Relaxed structures from a DFT study of MoOCl4 adsorbed on bare Mo(110)

They can include metastable forms and reference structures, such as a clean host or a free molecule. Learned potentials proposed many of the starting structures, and made any amorphous part.

A slab (Cl4Mo65O), relaxed in r2SCAN+rVV10 with the first 32 atoms held:
70
Lattice="10.8912 0 0 -3.6304 10.2683 0 0 0 28" pbc="T T F"
Mo 0.908 1.284 5
Mo 3.63 1.284 5
Mo 6.353 1.284 5
Mo 9.076 1.284 5
Mo 0 3.851 5
Mo 2.723 3.851 5
Mo 5.446 3.851 5
Mo 8.168 3.851 5
Mo -0.908 6.418 5
Mo 1.815 6.418 5
Mo 4.538 6.418 5
Mo 7.261 6.418 5
Mo -1.815 8.985 5
Mo 0.908 8.985 5
Mo 3.63 8.985 5
Mo 6.353 8.985 5
Mo 0 0 7.223
Mo 2.723 0 7.223
Mo 5.446 0 7.223
Mo 8.168 0 7.223
Mo -0.908 2.567 7.223
Mo 1.815 2.567 7.223
Mo 4.538 2.567 7.223
Mo 7.261 2.567 7.223
Mo -1.815 5.134 7.223
Mo 0.908 5.134 7.223
Mo 3.63 5.134 7.223
Mo 6.353 5.134 7.223
Mo -2.723 7.701 7.223
Mo 0 7.701 7.223
Mo 2.723 7.701 7.223
Mo 5.446 7.701 7.223
Mo 0.921 1.278 9.446
Mo 3.618 1.264 9.427
Mo 0.01 3.877 9.43
Mo 2.748 3.855 9.434
Mo 7.273 6.432 9.447
Mo 0.883 8.983 9.447
Mo 3.601 8.972 9.432
Mo 6.346 1.275 9.458
Mo 9.078 1.287 9.477
Mo 5.452 3.844 9.453
Mo 8.177 3.856 9.501
Mo -0.923 6.428 9.453
Mo 1.813 6.42 9.466
Mo 4.545 6.412 9.45
Mo -1.831 8.991 9.467
Mo 6.335 8.985 9.453
Mo 0.893 5.159 11.539
Mo 2.724 7.694 11.541
Mo 5.417 0.053 11.644
Mo -0.803 2.599 11.569
Mo 1.848 2.556 11.59
Mo 4.544 2.582 11.584
Mo 3.573 5.168 11.598
Mo 6.266 5.21 11.602
Mo -0.04 7.687 11.593
Mo 5.448 7.682 11.597
Mo 8.154 7.681 11.58
Mo -0.876 10.231 11.571
Mo 4.531 10.22 11.644
Mo 10.825 0.004 11.73
Mo 7.269 2.603 11.712
Mo 9.049 5.099 11.687
O 8.784 3.301 12.986
Cl 5.773 3.623 13.539
Mo 9.045 1.276 13.591
Cl 0.632 1.726 13.687
Cl 6.724 0.139 13.81
Cl 5.83 10.249 15.469

A slab (Cl4Mo65O), relaxed in r2SCAN+rVV10 with the first 32 atoms held:
70
Lattice="10.8912 0 0 -3.6304 10.2683 0 0 0 28" pbc="T T F"
Mo 0.908 1.284 5
Mo 3.63 1.284 5
Mo 6.353 1.284 5
Mo 9.076 1.284 5
Mo 0 3.851 5
Mo 2.723 3.851 5
Mo 5.446 3.851 5
Mo 8.168 3.851 5
Mo -0.908 6.418 5
Mo 1.815 6.418 5
Mo 4.538 6.418 5
Mo 7.261 6.418 5
Mo -1.815 8.985 5
Mo 0.908 8.985 5
Mo 3.63 8.985 5
Mo 6.353 8.985 5
Mo 0 0 7.223
Mo 2.723 0 7.223
Mo 5.446 0 7.223
Mo 8.168 0 7.223
Mo -0.908 2.567 7.223
Mo 1.815 2.567 7.223
Mo 4.538 2.567 7.223
Mo 7.261 2.567 7.223
Mo -1.815 5.134 7.223
Mo 0.908 5.134 7.223
Mo 3.63 5.134 7.223
Mo 6.353 5.134 7.223
Mo -2.723 7.701 7.223
Mo 0 7.701 7.223
Mo 2.723 7.701 7.223
Mo 5.446 7.701 7.223
Mo 3.644 1.268 9.434
Mo 9.068 1.295 9.412
Mo 2.706 3.811 9.428
Mo 1.799 6.423 9.404
Mo -1.803 8.996 9.437
Mo 6.374 9.01 9.444
Mo 0.903 1.284 9.476
Mo 6.346 1.283 9.464
Mo -0.005 3.849 9.456
Mo 5.426 3.845 9.467
Mo 8.157 3.856 9.464
Mo -0.913 6.427 9.458
Mo 4.543 6.425 9.462
Mo 7.261 6.429 9.468
Mo 0.922 8.977 9.467
Mo 3.643 8.987 9.467
Mo 3.531 5.13 11.535
Mo 2.745 0.01 11.593
Mo 8.167 0.015 11.62
Mo 5.38 0.087 11.595
Mo 1.882 2.493 11.58
Mo 7.366 2.508 11.559
Mo 9.951 2.596 11.625
Mo 9.07 5.117 11.605
Mo 0.853 5.173 11.612
Mo 0.047 7.687 11.576
Mo 5.473 7.738 11.644
Mo -3.612 10.224 11.554
Mo 4.564 2.614 11.698
Mo 2.727 7.689 11.71
Mo 8.156 7.715 11.65
Mo 6.338 5.157 11.75
O 4.82 4.262 12.968
Cl 0.576 3.437 13.499
Mo 4.485 6.288 13.461
Cl 8.013 6.01 13.621
Cl 4.029 8.764 13.66
Cl 4.529 6.018 15.768

A slab (Cl4Mo65O), relaxed in r2SCAN+rVV10 with the first 32 atoms held:
70
Lattice="10.8912 0 0 -3.6304 10.2683 0 0 0 28" pbc="T T F"
Mo 0.908 1.284 5
Mo 3.63 1.284 5
Mo 6.353 1.284 5
Mo 9.076 1.284 5
Mo 0 3.851 5
Mo 2.723 3.851 5
Mo 5.446 3.851 5
Mo 8.168 3.851 5
Mo -0.908 6.418 5
Mo 1.815 6.418 5
Mo 4.538 6.418 5
Mo 7.261 6.418 5
Mo -1.815 8.985 5
Mo 0.908 8.985 5
Mo 3.63 8.985 5
Mo 6.353 8.985 5
Mo 0 0 7.223
Mo 2.723 0 7.223
Mo 5.446 0 7.223
Mo 8.168 0 7.223
Mo -0.908 2.567 7.223
Mo 1.815 2.567 7.223
Mo 4.538 2.567 7.223
Mo 7.261 2.567 7.223
Mo -1.815 5.134 7.223
Mo 0.908 5.134 7.223
Mo 3.63 5.134 7.223
Mo 6.353 5.134 7.223
Mo -2.723 7.701 7.223
Mo 0 7.701 7.223
Mo 2.723 7.701 7.223
Mo 5.446 7.701 7.223
Mo 3.616 1.282 9.428
Mo 6.329 1.26 9.42
Mo 1.812 6.438 9.431
Mo -1.8 8.982 9.447
Mo 0.921 8.988 9.439
Mo 3.627 8.982 9.439
Mo 0.885 1.302 9.486
Mo 9.078 1.271 9.463
Mo 2.708 3.849 9.467
Mo 5.433 3.84 9.454
Mo 8.175 3.845 9.46
Mo -0.008 3.862 9.495
Mo -0.892 6.435 9.454
Mo 4.535 6.424 9.451
Mo 7.272 6.425 9.458
Mo 6.343 8.994 9.455
Mo 5.47 0.002 11.533
Mo 2.727 0.046 11.566
Mo 8.155 0.036 11.641
Mo 1.941 2.515 11.62
Mo 7.257 2.495 11.552
Mo 0.902 5.103 11.638
Mo 3.543 5.215 11.55
Mo 0.026 7.644 11.589
Mo 2.698 7.707 11.587
Mo 5.452 7.665 11.579
Mo 8.099 7.78 11.621
Mo -3.536 10.206 11.605
Mo 4.556 2.614 11.657
Mo 8.957 5.098 11.744
Mo 6.253 5.192 11.685
Mo 9.917 2.645 11.863
O 6.002 3.493 12.936
Cl -1.399 6.985 13.525
Cl 9.685 0.682 13.553
Cl 0.79 3.476 13.562
Mo 7.915 3.84 13.555
Cl 8.965 3.959 15.583

A slab (Cl4Mo65O), relaxed in r2SCAN+rVV10 with the first 32 atoms held:
70
Lattice="10.8912 0 0 -3.6304 10.2683 0 0 0 28" pbc="T T F"
Mo 0.908 1.284 5
Mo 3.63 1.284 5
Mo 6.353 1.284 5
Mo 9.076 1.284 5
Mo 0 3.851 5
Mo 2.723 3.851 5
Mo 5.446 3.851 5
Mo 8.168 3.851 5
Mo -0.908 6.418 5
Mo 1.815 6.418 5
Mo 4.538 6.418 5
Mo 7.261 6.418 5
Mo -1.815 8.985 5
Mo 0.908 8.985 5
Mo 3.63 8.985 5
Mo 6.353 8.985 5
Mo 0 0 7.223
Mo 2.723 0 7.223
Mo 5.446 0 7.223
Mo 8.168 0 7.223
Mo -0.908 2.567 7.223
Mo 1.815 2.567 7.223
Mo 4.538 2.567 7.223
Mo 7.261 2.567 7.223
Mo -1.815 5.134 7.223
Mo 0.908 5.134 7.223
Mo 3.63 5.134 7.223
Mo 6.353 5.134 7.223
Mo -2.723 7.701 7.223
Mo 0 7.701 7.223
Mo 2.723 7.701 7.223
Mo 5.446 7.701 7.223
Mo 0.905 1.298 9.444
Mo 3.618 1.273 9.44
Mo 6.342 1.295 9.444
Mo 9.071 1.287 9.446
Mo 2.707 3.834 9.433
Mo -0.011 3.852 9.442
Mo -0.905 6.414 9.435
Mo 1.821 6.404 9.448
Mo 0.915 8.979 9.437
Mo 5.427 3.851 9.46
Mo 8.158 3.852 9.456
Mo 4.546 6.413 9.477
Mo 7.255 6.456 9.466
Mo -1.816 8.987 9.468
Mo 3.649 8.973 9.47
Mo 6.362 8.997 9.461
Mo 1.797 2.55 11.548
Mo 2.751 0.004 11.555
Mo 5.426 0.009 11.559
Mo 10.843 0.032 11.6
Mo 8.101 0.069 11.557
Mo 7.322 2.537 11.629
Mo 4.522 2.584 11.603
Mo 9.975 2.568 11.583
Mo -1.798 5.132 11.589
Mo 0.873 5.132 11.573
Mo -2.623 7.663 11.597
Mo 0.014 7.708 11.582
Mo 2.692 7.772 11.618
Mo 3.507 5.113 11.678
Mo 6.353 5.148 11.683
Mo 5.462 7.606 11.82
Cl 7.185 8.761 13.528
Cl 6.02 3.358 13.625
O 3.583 4.96 13.661
Mo 5.139 5.889 13.84
Cl 3.947 8.05 13.875
Cl 6.544 6.172 15.637

A slab (Cl4Mo65O), relaxed in r2SCAN+rVV10 with the first 32 atoms held:
70
Lattice="10.8912 0 0 -3.6304 10.2683 0 0 0 28" pbc="T T F"
Mo 0.908 1.284 5
Mo 3.63 1.284 5
Mo 6.353 1.284 5
Mo 9.076 1.284 5
Mo 0 3.851 5
Mo 2.723 3.851 5
Mo 5.446 3.851 5
Mo 8.168 3.851 5
Mo -0.908 6.418 5
Mo 1.815 6.418 5
Mo 4.538 6.418 5
Mo 7.261 6.418 5
Mo -1.815 8.985 5
Mo 0.908 8.985 5
Mo 3.63 8.985 5
Mo 6.353 8.985 5
Mo 0 0 7.223
Mo 2.723 0 7.223
Mo 5.446 0 7.223
Mo 8.168 0 7.223
Mo -0.908 2.567 7.223
Mo 1.815 2.567 7.223
Mo 4.538 2.567 7.223
Mo 7.261 2.567 7.223
Mo -1.815 5.134 7.223
Mo 0.908 5.134 7.223
Mo 3.63 5.134 7.223
Mo 6.353 5.134 7.223
Mo -2.723 7.701 7.223
Mo 0 7.701 7.223
Mo 2.723 7.701 7.223
Mo 5.446 7.701 7.223
Mo 6.373 1.287 9.437
Mo 2.696 3.826 9.435
Mo -0.909 6.401 9.429
Mo 3.627 8.986 9.437
Mo 6.369 9.026 9.417
Mo 0.903 1.273 9.451
Mo 3.641 1.27 9.463
Mo 9.079 1.29 9.46
Mo 0.006 3.859 9.453
Mo 5.437 3.853 9.457
Mo 8.164 3.862 9.452
Mo 1.813 6.406 9.471
Mo 4.531 6.423 9.451
Mo 7.254 6.429 9.454
Mo -1.8 8.973 9.463
Mo 0.928 8.966 9.477
Mo 8.122 0.031 11.608
Mo 2.65 0.077 11.637
Mo 1.883 2.539 11.591
Mo 4.603 2.538 11.566
Mo 7.206 2.605 11.575
Mo 9.931 2.571 11.581
Mo -1.806 5.115 11.565
Mo 3.663 5.102 11.632
Mo 0.831 5.192 11.611
Mo -2.714 7.689 11.57
Mo 0.04 7.689 11.634
Mo 5.486 7.733 11.581
Mo -3.566 10.219 11.597
Mo 1.865 10.223 11.637
Mo 6.361 5.131 11.733
Mo 2.767 7.687 11.813
Cl 9.645 0.88 13.511
Cl 2.012 4.172 13.529
Mo 4.664 6.526 13.544
Cl 0.321 9.413 13.528
O 3.033 7.442 13.723
Cl 6.521 5.181 14.288

A slab (Cl4Mo65O), relaxed in r2SCAN+rVV10 with the first 32 atoms held:
70
Lattice="10.8912 0 0 -3.6304 10.2683 0 0 0 28" pbc="T T F"
Mo 0.91 1.28 5
Mo 3.63 1.28 5
Mo 6.35 1.28 5
Mo 9.08 1.28 5
Mo 0 3.85 5
Mo 2.72 3.85 5
Mo 5.45 3.85 5
Mo 8.17 3.85 5
Mo -0.91 6.42 5
Mo 1.82 6.42 5
Mo 4.54 6.42 5
Mo 7.26 6.42 5
Mo -1.82 8.98 5
Mo 0.91 8.98 5
Mo 3.63 8.98 5
Mo 6.35 8.98 5
Mo 0 0 7.22
Mo 2.72 0 7.22
Mo 5.45 0 7.22
Mo 8.17 0 7.22
Mo 1.82 2.57 7.22
Mo 4.54 2.57 7.22
Mo 7.26 2.57 7.22
Mo 9.981 2.57 7.22
Mo 0.91 5.13 7.22
Mo 3.63 5.13 7.22
Mo 6.35 5.13 7.22
Mo 9.071 5.13 7.22
Mo -2.72 7.7 7.22
Mo 0 7.7 7.22
Mo 2.72 7.7 7.22
Mo 5.45 7.7 7.22
Mo 6.342 1.298 9.438
Mo -0.012 3.817 9.419
Mo 8.157 3.842 9.434
Mo -0.895 6.395 9.429
Mo 3.63 9.005 9.446
Mo 6.351 8.97 9.446
Mo 0.912 1.27 9.461
Mo 3.623 1.298 9.476
Mo 9.072 1.274 9.465
Mo 2.714 3.86 9.459
Mo 5.439 3.854 9.451
Mo 1.809 6.439 9.453
Mo 4.536 6.419 9.45
Mo 7.274 6.411 9.455
Mo -1.83 8.988 9.457
Mo 0.932 9.001 9.452
Mo 8.168 0.015 11.55
Mo 9.911 2.605 11.536
Mo 2.708 0.032 11.573
Mo 10.861 0.017 11.641
Mo 4.562 2.543 11.587
Mo 7.232 2.561 11.597
Mo 0.891 5.053 11.597
Mo 6.364 5.115 11.561
Mo 9.07 5.147 11.613
Mo 3.695 5.154 11.607
Mo -2.715 7.717 11.594
Mo 5.459 7.705 11.562
Mo -0.026 7.76 11.623
Mo 5.403 0.003 11.683
Mo 1.799 2.595 11.732
Mo 2.772 7.715 11.667
O 1.412 8.604 12.981
Mo 1.254 6.516 13.5
Cl 1.43 0.71 13.589
Cl -1.32 6.752 13.735
Cl 3.677 6.566 13.859
Cl 1.202 4.059 14.005

A slab (Cl4Mo65O), relaxed in rev-vdW-DF2 with the first 32 atoms held:
70
Lattice="10.9054 0 0 -3.6351 10.2817 0 0 0 28.0364" pbc="T T F"
Mo 0.909 1.286 5.007
Mo 3.635 1.286 5.007
Mo 6.361 1.286 5.007
Mo 9.088 1.286 5.007
Mo 0 3.856 5.007
Mo 2.727 3.856 5.007
Mo 5.453 3.856 5.007
Mo 8.179 3.856 5.007
Mo -0.909 6.426 5.007
Mo 1.817 6.426 5.007
Mo 4.544 6.426 5.007
Mo 7.27 6.426 5.007
Mo -1.817 8.997 5.007
Mo 0.909 8.997 5.007
Mo 3.635 8.997 5.007
Mo 6.361 8.997 5.007
Mo 0 0 7.232
Mo 2.727 0 7.232
Mo 5.453 0 7.232
Mo 8.179 0 7.232
Mo -0.909 2.57 7.232
Mo 1.817 2.57 7.232
Mo 4.544 2.57 7.232
Mo 7.27 2.57 7.232
Mo -1.817 5.141 7.232
Mo 0.909 5.141 7.232
Mo 3.635 5.141 7.232
Mo 6.361 5.141 7.232
Mo -2.727 7.711 7.232
Mo 0 7.711 7.232
Mo 2.727 7.711 7.232
Mo 5.453 7.711 7.232
Mo 3.655 1.289 9.448
Mo 6.379 1.289 9.44
Mo 5.441 3.827 9.42
Mo -0.928 6.426 9.449
Mo 4.549 6.427 9.431
Mo 0.918 1.258 9.454
Mo 9.081 1.28 9.473
Mo 0.004 3.853 9.47
Mo 2.723 3.859 9.467
Mo 8.164 3.858 9.478
Mo 1.819 6.425 9.479
Mo 7.268 6.429 9.464
Mo -1.801 9.01 9.454
Mo 0.913 8.997 9.473
Mo 3.64 8.993 9.486
Mo 6.376 8.986 9.488
Mo 4.615 2.494 11.545
Mo 2.704 0.032 11.601
Mo 5.427 0.013 11.643
Mo 10.866 0.045 11.635
Mo 8.179 0.057 11.591
Mo -0.833 2.521 11.57
Mo 1.866 2.586 11.624
Mo 3.608 5.112 11.63
Mo 6.24 5.134 11.581
Mo 0.808 5.169 11.641
Mo 0.055 7.668 11.626
Mo 2.805 7.671 11.614
Mo 7.327 2.609 11.693
Mo -1.769 5.093 11.698
Mo -2.689 7.674 11.698
Mo 5.431 7.736 11.747
O 7.632 4.348 12.999
Mo 7.097 6.296 13.486
Cl 2.123 4.265 13.57
Cl 1.539 8.599 13.565
Cl -2.318 9.544 13.569
Cl 5.562 7.922 14.298

A slab (Cl4Mo65O), relaxed in vdW-DF2 with the first 32 atoms held:
70
Lattice="11.1831 0 0 -3.7277 10.5435 0 0 0 28.7504" pbc="T T F"
Mo 0.932 1.318 5.134
Mo 3.727 1.318 5.134
Mo 6.523 1.318 5.134
Mo 9.319 1.318 5.134
Mo 0 3.954 5.134
Mo 2.796 3.954 5.134
Mo 5.592 3.954 5.134
Mo 8.387 3.954 5.134
Mo -0.932 6.59 5.134
Mo 1.864 6.59 5.134
Mo 4.66 6.59 5.134
Mo 7.456 6.59 5.134
Mo -1.864 9.226 5.134
Mo 0.932 9.226 5.134
Mo 3.727 9.226 5.134
Mo 6.523 9.226 5.134
Mo 0 0 7.417
Mo 2.796 0 7.417
Mo 5.592 0 7.417
Mo 8.387 0 7.417
Mo -0.932 2.636 7.417
Mo 1.864 2.636 7.417
Mo 4.66 2.636 7.417
Mo 7.456 2.636 7.417
Mo -1.864 5.272 7.417
Mo 0.932 5.272 7.417
Mo 3.727 5.272 7.417
Mo 6.523 5.272 7.417
Mo -2.796 7.907 7.417
Mo 0 7.907 7.417
Mo 2.796 7.907 7.417
Mo 5.592 7.907 7.417
Mo 0.94 1.298 9.712
Mo 3.723 1.318 9.727
Mo 6.537 1.324 9.687
Mo 9.309 1.313 9.715
Mo 5.583 3.92 9.666
Mo 0.016 3.954 9.717
Mo 2.792 3.968 9.72
Mo 8.376 3.956 9.722
Mo -0.938 6.594 9.691
Mo 1.863 6.594 9.729
Mo 4.667 6.592 9.672
Mo 7.445 6.596 9.707
Mo -1.843 9.242 9.683
Mo 0.937 9.225 9.716
Mo 3.73 9.219 9.733
Mo 6.524 9.217 9.71
Mo 4.742 2.564 11.848
Mo -0.007 0.031 11.921
Mo 5.569 0.06 11.944
Mo 8.409 0.091 11.874
Mo -0.908 2.619 11.852
Mo 0.81 5.295 11.931
Mo 3.719 5.255 11.92
Mo 6.384 5.298 11.887
Mo -0.012 7.929 11.935
Mo 2.884 7.864 11.892
Mo 8.39 7.854 11.928
Mo -0.909 10.516 11.902
Mo 1.893 2.647 11.993
Mo 7.518 2.698 12.013
Mo -1.783 5.204 11.991
Mo 5.575 7.966 12.048
O 7.835 4.565 13.328
Mo 7.301 6.57 13.818
Cl 1.633 8.793 13.946
Cl 1.535 0.739 13.989
Cl 2.185 4.517 13.971
Cl 5.726 8.179 14.74
